Relaxed structures from a DFT study of SiHOC(CH3)(CHC(CH3)(O)) adsorbed on Ru(10-11)

They can include metastable forms and reference structures, such as a clean host or a free molecule. Learned potentials proposed many of the starting structures, and made any amorphous part.

A slab (C5H8O2Ru56Si), relaxed in rev-vdW-DF2 with the first 28 atoms held:
72
Lattice="9.7555 0 0 -4.8777 9.4871 0 0 0 25" pbc="T T F"
Ru 3.493 0 6
Ru 8.371 1.355 6
Ru 3.493 2.711 6
Ru -1.385 4.066 6
Ru 3.493 5.421 6
Ru -1.385 6.777 6
Ru 3.493 8.132 6
Ru 0.866 0 6.343
Ru 5.743 1.355 6.343
Ru 0.866 2.711 6.343
Ru 5.744 4.066 6.343
Ru 0.866 5.421 6.343
Ru 5.744 6.777 6.343
Ru 0.866 8.132 6.343
Ru 7.241 0 8.058
Ru 2.363 1.355 8.058
Ru 7.241 2.711 8.058
Ru 2.363 4.066 8.058
Ru -2.515 5.421 8.058
Ru 2.363 6.777 8.058
Ru -2.515 8.132 8.058
Ru 4.614 0 8.401
Ru -0.264 1.355 8.401
Ru 4.614 2.711 8.401
Ru -0.264 4.066 8.401
Ru 4.614 5.421 8.401
Ru -0.264 6.777 8.401
Ru 4.614 8.132 8.401
Ru 1.235 0.01 10.125
Ru 6.089 1.35 10.155
Ru 1.221 2.712 10.152
Ru 6.098 4.076 10.154
Ru 1.221 5.436 10.156
Ru 6.125 6.783 10.154
Ru 1.223 8.143 10.17
Ru 8.362 0.004 10.474
Ru 3.478 1.355 10.491
Ru 8.343 2.711 10.484
Ru 3.466 4.072 10.488
Ru -1.391 5.409 10.454
Ru 3.487 6.774 10.47
Ru -1.402 8.142 10.488
Ru 0.11 1.376 12.146
Ru 5.011 2.729 12.139
Ru 0.123 4.06 12.131
Ru 4.987 8.145 12.145
Ru 5.024 5.424 12.153
Ru 0.121 6.755 12.158
Ru 0.138 9.478 12.224
Ru 7.235 1.367 12.42
Ru 2.332 2.751 12.42
Ru 7.219 4.042 12.422
Ru 2.371 5.42 12.42
Ru 2.394 8.12 12.433
Ru 2.341 0.067 12.511
Ru -2.507 6.737 12.569
O -0.914 6.966 14.007
C -1.081 9.393 14.238
Si 5.703 7.445 14.27
C -0.354 8.141 14.331
C 2.352 0.106 14.61
H 4.405 0.767 14.556
H 2.603 2.256 14.868
H 1.423 7.18 15.113
O -3.196 8.546 15.242
C 2.047 1.408 15.316
H 0.97 1.625 15.262
C 0.762 8.029 15.341
H 5.048 6.654 15.362
H 1.351 8.953 15.398
H 0.299 7.848 16.329
H 2.337 1.34 16.381

A slab (C5H8O2Ru56Si), relaxed in rev-vdW-DF2 with the first 28 atoms held:
72
Lattice="9.7555 0 0 -4.8777 9.4871 0 0 0 25" pbc="T T F"
Ru 3.493 0 6
Ru 8.371 1.355 6
Ru 3.493 2.711 6
Ru -1.385 4.066 6
Ru 3.493 5.421 6
Ru -1.385 6.777 6
Ru 3.493 8.132 6
Ru 0.866 0 6.343
Ru 5.743 1.355 6.343
Ru 0.866 2.711 6.343
Ru 5.744 4.066 6.343
Ru 0.866 5.421 6.343
Ru 5.744 6.777 6.343
Ru 0.866 8.132 6.343
Ru 7.241 0 8.058
Ru 2.363 1.355 8.058
Ru 7.241 2.711 8.058
Ru 2.363 4.066 8.058
Ru -2.515 5.421 8.058
Ru 2.363 6.777 8.058
Ru -2.515 8.132 8.058
Ru 4.614 0 8.401
Ru -0.264 1.355 8.401
Ru 4.614 2.711 8.401
Ru -0.264 4.066 8.401
Ru 4.614 5.421 8.401
Ru -0.264 6.777 8.401
Ru 4.614 8.132 8.401
Ru 6.108 1.376 10.112
Ru 1.209 2.712 10.148
Ru 6.09 4.082 10.149
Ru 1.22 5.415 10.101
Ru 6.09 6.789 10.118
Ru -3.672 9.474 10.124
Ru 1.236 8.122 10.177
Ru 8.337 0.003 10.479
Ru 3.457 1.343 10.478
Ru -1.401 2.729 10.481
Ru 3.465 4.066 10.487
Ru -1.409 5.446 10.51
Ru 3.466 6.767 10.505
Ru -1.385 8.117 10.514
Ru 5.033 0.044 12.129
Ru 0.117 1.341 12.134
Ru 4.99 2.737 12.127
Ru 0.13 4.013 12.119
Ru 5.011 5.435 12.144
Ru 5.036 8.128 12.135
Ru 0.184 6.779 12.195
Ru 7.213 1.4 12.401
Ru 2.345 2.682 12.414
Ru 2.324 0.07 12.494
Ru 7.211 4.018 12.452
Ru 2.392 5.382 12.512
Ru 2.424 8.204 12.522
Ru -2.544 6.774 12.569
H -2.267 5.387 13.62
Si -1.017 8.193 13.749
O 0.949 5.723 13.998
C 2.117 6.18 14.533
C 2.264 7.629 14.747
H 3.269 7.939 15.054
C 1.246 8.514 15.123
H 5.796 1.141 15.199
O -0.06 8.166 15.185
H 2.678 4.221 15.266
H 7.482 0.645 15.573
C 2.773 5.278 15.552
H 3.84 5.524 15.645
C 6.423 0.377 15.686
H 2.291 5.427 16.537
H 6.158 0.373 16.758

A slab (C5H8O2Ru56Si), relaxed in rev-vdW-DF2 with the first 28 atoms held:
72
Lattice="9.7555 0 0 -4.8777 9.4871 0 0 0 25" pbc="T T F"
Ru 3.493 0 6
Ru 8.371 1.355 6
Ru 3.493 2.711 6
Ru -1.385 4.066 6
Ru 3.493 5.421 6
Ru -1.385 6.777 6
Ru 3.493 8.132 6
Ru 0.866 0 6.343
Ru 5.743 1.355 6.343
Ru 0.866 2.711 6.343
Ru 5.744 4.066 6.343
Ru 0.866 5.421 6.343
Ru 5.744 6.777 6.343
Ru 0.866 8.132 6.343
Ru 7.241 0 8.058
Ru 2.363 1.355 8.058
Ru 7.241 2.711 8.058
Ru 2.363 4.066 8.058
Ru -2.515 5.421 8.058
Ru 2.363 6.777 8.058
Ru -2.515 8.132 8.058
Ru 4.614 0 8.401
Ru -0.264 1.355 8.401
Ru 4.614 2.711 8.401
Ru -0.264 4.066 8.401
Ru 4.614 5.421 8.401
Ru -0.264 6.777 8.401
Ru 4.614 8.132 8.401
Ru 1.207 2.735 10.112
Ru 6.101 4.076 10.129
Ru 1.218 5.43 10.147
Ru 1.231 8.126 10.115
Ru 1.235 0.011 10.16
Ru 6.101 1.368 10.16
Ru 6.089 6.782 10.156
Ru 8.377 0.006 10.496
Ru 3.462 1.385 10.505
Ru 8.361 2.7 10.485
Ru 3.471 4.063 10.505
Ru -1.405 5.431 10.492
Ru 3.498 6.801 10.518
Ru -1.413 8.126 10.469
Ru 0.108 4.108 12.139
Ru 0.135 6.782 12.141
Ru 0.101 9.483 12.129
Ru 0.105 1.362 12.168
Ru 4.999 2.71 12.198
Ru 5.007 5.411 12.155
Ru 5.02 8.137 12.211
Ru 7.239 1.347 12.429
Ru 7.217 4.072 12.418
Ru 2.337 5.447 12.422
Ru -2.51 6.721 12.416
Ru 2.322 8.124 12.406
Ru 2.36 2.775 12.526
Ru -2.486 9.441 12.461
Si 4.791 1.262 14.134
O -3.776 9.159 14.05
C 0.376 0.833 14.258
C 1.058 2.116 14.412
C 2.45 2.44 14.649
H 0.368 2.914 14.711
H 3.469 9.218 14.774
O 3.341 1.429 15.015
C 8.908 0.615 15.118
H 8.243 1.494 15.102
H 3.75 4.059 15.249
H 2.025 4.519 15.157
H 5.71 0.99 15.296
C 2.723 3.712 15.432
H 9.219 0.441 16.164
H 2.613 3.502 16.512

A slab (C5H8O2Ru56Si), relaxed in rev-vdW-DF2 with the first 28 atoms held:
72
Lattice="9.7555 0 0 -4.8777 9.4871 0 0 0 25" pbc="T T F"
Ru 3.493 0 6
Ru 8.371 1.355 6
Ru 3.493 2.711 6
Ru -1.385 4.066 6
Ru 3.493 5.421 6
Ru -1.385 6.777 6
Ru 3.493 8.132 6
Ru 0.866 0 6.343
Ru 5.743 1.355 6.343
Ru 0.866 2.711 6.343
Ru 5.744 4.066 6.343
Ru 0.866 5.421 6.343
Ru 5.744 6.777 6.343
Ru 0.866 8.132 6.343
Ru 7.241 0 8.058
Ru 2.363 1.355 8.058
Ru 7.241 2.711 8.058
Ru 2.363 4.066 8.058
Ru -2.515 5.421 8.058
Ru 2.363 6.777 8.058
Ru -2.515 8.132 8.058
Ru 4.614 0 8.401
Ru -0.264 1.355 8.401
Ru 4.614 2.711 8.401
Ru -0.264 4.066 8.401
Ru 4.614 5.421 8.401
Ru -0.264 6.777 8.401
Ru 4.614 8.132 8.401
Ru 1.227 0.016 10.113
Ru 1.214 2.717 10.147
Ru 6.124 4.054 10.126
Ru 1.217 5.44 10.116
Ru 1.188 8.122 10.142
Ru 6.083 1.363 10.161
Ru 6.111 6.779 10.185
Ru 3.494 1.391 10.499
Ru 8.342 2.694 10.47
Ru 3.47 4.077 10.492
Ru -1.403 5.44 10.453
Ru 3.484 6.779 10.489
Ru -1.424 8.13 10.5
Ru 3.446 9.483 10.494
Ru 0.111 1.373 12.129
Ru 0.146 4.082 12.117
Ru 0.123 6.758 12.147
Ru 5.013 8.181 12.131
Ru 4.989 2.743 12.189
Ru 5.003 5.369 12.15
Ru 0.081 9.477 12.166
Ru 2.316 0.033 12.41
Ru 7.239 1.362 12.426
Ru 2.313 2.708 12.42
Ru 7.334 4.045 12.468
Ru 2.31 5.402 12.492
Ru 2.335 8.14 12.533
Ru -2.536 6.802 12.581
H 1.442 9.485 13.465
Si 3.92 6.798 13.756
O 5.086 4.072 13.922
C 6.399 4.08 14.364
C -2.675 5.37 14.507
C -3.309 6.679 14.644
H 6.387 2.011 14.982
H -1.685 5.29 14.966
O 5.065 6.719 14.995
H -2.954 8.72 15.241
H -1.488 7.692 15.269
C 6.72 2.993 15.358
C -2.569 7.713 15.465
H 7.798 2.95 15.566
H 6.184 3.191 16.304
H -2.745 7.517 16.539

A slab (C5H8O2Ru56Si), relaxed in rev-vdW-DF2 with the first 28 atoms held:
72
Lattice="9.7555 0 0 -4.8777 9.4871 0 0 0 25" pbc="T T F"
Ru 3.493 0 6
Ru 8.371 1.355 6
Ru 3.493 2.711 6
Ru -1.385 4.066 6
Ru 3.493 5.421 6
Ru -1.385 6.777 6
Ru 3.493 8.132 6
Ru 0.866 0 6.343
Ru 5.743 1.355 6.343
Ru 0.866 2.711 6.343
Ru 5.744 4.066 6.343
Ru 0.866 5.421 6.343
Ru 5.744 6.777 6.343
Ru 0.866 8.132 6.343
Ru 7.241 0 8.058
Ru 2.363 1.355 8.058
Ru 7.241 2.711 8.058
Ru 2.363 4.066 8.058
Ru -2.515 5.421 8.058
Ru 2.363 6.777 8.058
Ru -2.515 8.132 8.058
Ru 4.614 0 8.401
Ru -0.264 1.355 8.401
Ru 4.614 2.711 8.401
Ru -0.264 4.066 8.401
Ru 4.614 5.421 8.401
Ru -0.264 6.777 8.401
Ru 4.614 8.132 8.401
Ru 6.088 1.347 10.142
Ru 1.227 2.728 10.124
Ru 6.09 4.069 10.146
Ru 6.079 6.787 10.082
Ru 1.217 8.13 10.132
Ru 1.228 5.444 10.15
Ru -3.651 9.485 10.166
Ru 3.457 1.358 10.473
Ru 8.346 2.701 10.479
Ru 3.465 4.083 10.483
Ru -1.401 5.437 10.496
Ru 3.495 6.808 10.508
Ru -1.401 8.103 10.489
Ru 3.487 9.471 10.51
Ru 5.033 0.018 12.131
Ru 4.985 2.711 12.138
Ru 0.125 4.069 12.13
Ru 5.042 5.41 12.128
Ru 0.111 1.382 12.172
Ru 0.11 6.78 12.204
Ru 5.082 8.116 12.214
Ru 2.326 2.739 12.407
Ru 7.216 4.043 12.413
Ru 2.373 5.415 12.425
Ru 2.425 0.076 12.527
Ru 7.195 1.42 12.46
Ru -2.502 6.72 12.49
Ru 2.365 8.099 12.498
Si 3.828 9.478 13.891
O -0.204 7.023 14.166
C -1.558 7.184 14.35
O -4.378 8.537 14.399
C -1.917 8.634 14.436
C -3.192 9.276 14.567
H -1.083 9.232 14.836
H 0.759 1.663 15.168
H -1.851 5.228 15.231
H 8.251 0.251 15.305
C -2.124 6.275 15.429
C 1.548 0.969 15.496
H 2.493 1.527 15.547
H -3.217 6.362 15.496
H -1.685 6.567 16.401
H 1.295 0.611 16.51

A slab (C5H8O2Ru56Si), relaxed in rev-vdW-DF2 with the first 28 atoms held:
72
Lattice="9.7555 0 0 -4.8777 9.4871 0 0 0 25" pbc="T T F"
Ru 3.493 0 6
Ru 8.371 1.355 6
Ru 3.493 2.711 6
Ru -1.385 4.066 6
Ru 3.493 5.421 6
Ru -1.385 6.777 6
Ru 3.493 8.132 6
Ru 0.866 0 6.343
Ru 5.743 1.355 6.343
Ru 0.866 2.711 6.343
Ru 5.744 4.066 6.343
Ru 0.866 5.421 6.343
Ru 5.744 6.777 6.343
Ru 0.866 8.132 6.343
Ru 7.241 0 8.058
Ru 2.363 1.355 8.058
Ru 7.241 2.711 8.058
Ru 2.363 4.066 8.058
Ru -2.515 5.421 8.058
Ru 2.363 6.777 8.058
Ru -2.515 8.132 8.058
Ru 4.614 0 8.401
Ru -0.264 1.355 8.401
Ru 4.614 2.711 8.401
Ru -0.264 4.066 8.401
Ru 4.614 5.421 8.401
Ru -0.264 6.777 8.401
Ru 4.614 8.132 8.401
Ru 1.239 0.012 10.091
Ru 1.22 2.716 10.146
Ru 6.116 4.058 10.109
Ru 1.207 5.441 10.139
Ru 1.209 8.134 10.144
Ru 6.086 1.349 10.169
Ru 6.121 6.784 10.164
Ru 3.478 1.357 10.493
Ru 8.346 2.702 10.475
Ru 3.468 4.082 10.478
Ru -1.415 5.429 10.492
Ru 3.482 6.779 10.48
Ru -1.398 8.136 10.493
Ru 3.458 9.479 10.489
Ru 0.155 1.37 12.123
Ru 4.997 2.724 12.133
Ru 0.118 4.07 12.136
Ru 5.034 5.4 12.118
Ru 0.155 6.748 12.142
Ru 5.043 8.145 12.117
Ru 0.096 9.473 12.241
Ru 7.239 1.401 12.437
Ru 2.338 2.743 12.419
Ru 7.219 4.043 12.409
Ru 2.323 0.091 12.468
Ru 2.346 5.373 12.49
Ru 2.386 8.15 12.519
Ru -2.465 6.752 12.666
H 6.467 0.031 13.476
Si 3.921 6.744 13.754
O -1.216 9.075 13.97
C -1.47 7.75 14.362
H 0.624 7.301 14.69
C -2.871 7.582 14.733
H -3.472 8.499 14.702
C 6.161 6.441 15.097
H 6.027 4.315 15.201
O 4.804 6.601 15.229
C -0.346 7.186 15.2
H -2.058 4.934 15.383
H -0.482 6.125 15.431
C 6.644 5.128 15.615
H -0.297 7.758 16.145
H 6.509 5.115 16.712
